Relaxed surfaces of TmCrO4Cl (C2/m)

Miller indices refer to the conventional cell with roughly a = 9.8 Å, b = 6.9 Å, c = 6.5 Å, beta = 107.5°. A slab's termination, or an adsorbate's site, needn't be the most stable one. Unless it was free, the lattice is the bulk crystal's, which may come from another functional.

A (001) slab with CO added as an adsorbate (1 C, 4 Cl, 4 Cr, 17 O and 4 Tm atoms), relaxed in r2SCAN with the first 7 atoms held:
30
Lattice="6.0169 0 0 -1.9468 5.6933 0 0 0 28.1457" pbc="T T F"
O 4.34 1.191 6.482
Cr 4.109 1.36 8.012
Cl -0.904 4.946 8.059
O 2.783 2.309 8.249
O -0.506 1.956 8.767
O 2.053 5.534 8.77
Tm 1.08 3.526 9.111
Tm 5.786 0.174 10.312
O 1.363 1.747 10.657
O 2.865 3.852 10.661
O 4.011 1.44 11.104
Cl -0.133 4.391 11.218
Cr 2.725 2.363 11.412
O 5.823 0.227 12.657
O 2.518 2.517 12.997
Cr 5.618 0.372 14.244
Cl 0.51 4.045 14.466
O 4.327 1.291 14.555
O 0.959 0.991 15.005
O 3.53 4.576 14.991
Tm 2.556 2.561 15.317
Tm -0.715 4.909 16.596
O 2.805 0.794 16.911
O 4.33 2.905 16.885
O 5.509 0.455 17.364
Cr 4.203 1.4 17.648
Cl 1.333 3.456 17.581
O 4.012 1.564 19.193
C -0.8 4.912 19.232
O -0.843 4.927 20.352

A (001) slab with H2O added as an adsorbate (4 Cl, 4 Cr, 2 H, 17 O and 4 Tm atoms), relaxed in r2SCAN with the first 7 atoms held:
31
Lattice="6.0169 0 0 -1.9468 5.6933 0 0 0 28.1457" pbc="T T F"
O 4.34 1.191 6.482
Cr 4.109 1.36 8.012
Cl -0.904 4.946 8.059
O 2.783 2.309 8.249
O -0.506 1.956 8.767
O 2.053 5.534 8.77
Tm 1.08 3.526 9.111
Tm 5.784 0.163 10.313
O 1.365 1.732 10.644
O 2.865 3.84 10.657
O 4.013 1.431 11.107
Cl -0.129 4.381 11.22
Cr 2.721 2.349 11.404
O 5.814 0.181 12.655
O 2.496 2.498 12.987
Cr 5.582 0.306 14.242
O 4.26 1.19 14.53
Cl 0.468 4 14.485
O 0.902 0.94 15.033
O 3.493 4.51 14.976
Tm 2.508 2.498 15.286
Tm -0.754 4.846 16.644
O 4.324 2.8 16.759
O 2.752 0.744 16.968
O 5.444 0.384 17.363
Cr 4.169 1.368 17.62
Cl 1.336 3.409 17.578
O -1.096 4.559 18.958
O 4.066 1.687 19.165
H 4.052 4.902 19.2
H -1.059 3.652 19.299

A (001) slab (4 Cl, 4 Cr, 16 O and 4 Tm atoms), relaxed in r2SCAN with the first 7 atoms held:
28
Lattice="6.0169 0 0 -1.9468 5.6933 0 0 0 28.1457" pbc="T T F"
O 4.34 1.191 6.482
Cr 4.109 1.36 8.012
Cl -0.904 4.946 8.059
O 2.783 2.309 8.249
O -0.506 1.956 8.767
O 2.053 5.534 8.77
Tm 1.08 3.526 9.111
Tm 5.781 0.165 10.307
O 1.356 1.74 10.661
O 2.859 3.844 10.664
O 4.008 1.435 11.096
Cl -0.133 4.391 11.214
Cr 2.721 2.353 11.414
O 5.786 0.168 12.645
O 2.522 2.494 13.001
Cr 5.586 0.309 14.232
Cl 0.477 3.964 14.432
O 4.299 1.228 14.55
O 0.934 0.923 14.985
O 3.502 4.512 14.983
Tm 2.526 2.497 15.339
Tm -0.735 4.829 16.534
O 2.795 0.708 16.878
O 4.307 2.822 16.876
O 5.525 0.355 17.396
Cr 4.199 1.303 17.634
Cl 1.247 3.412 17.587
O 3.967 1.47 19.164
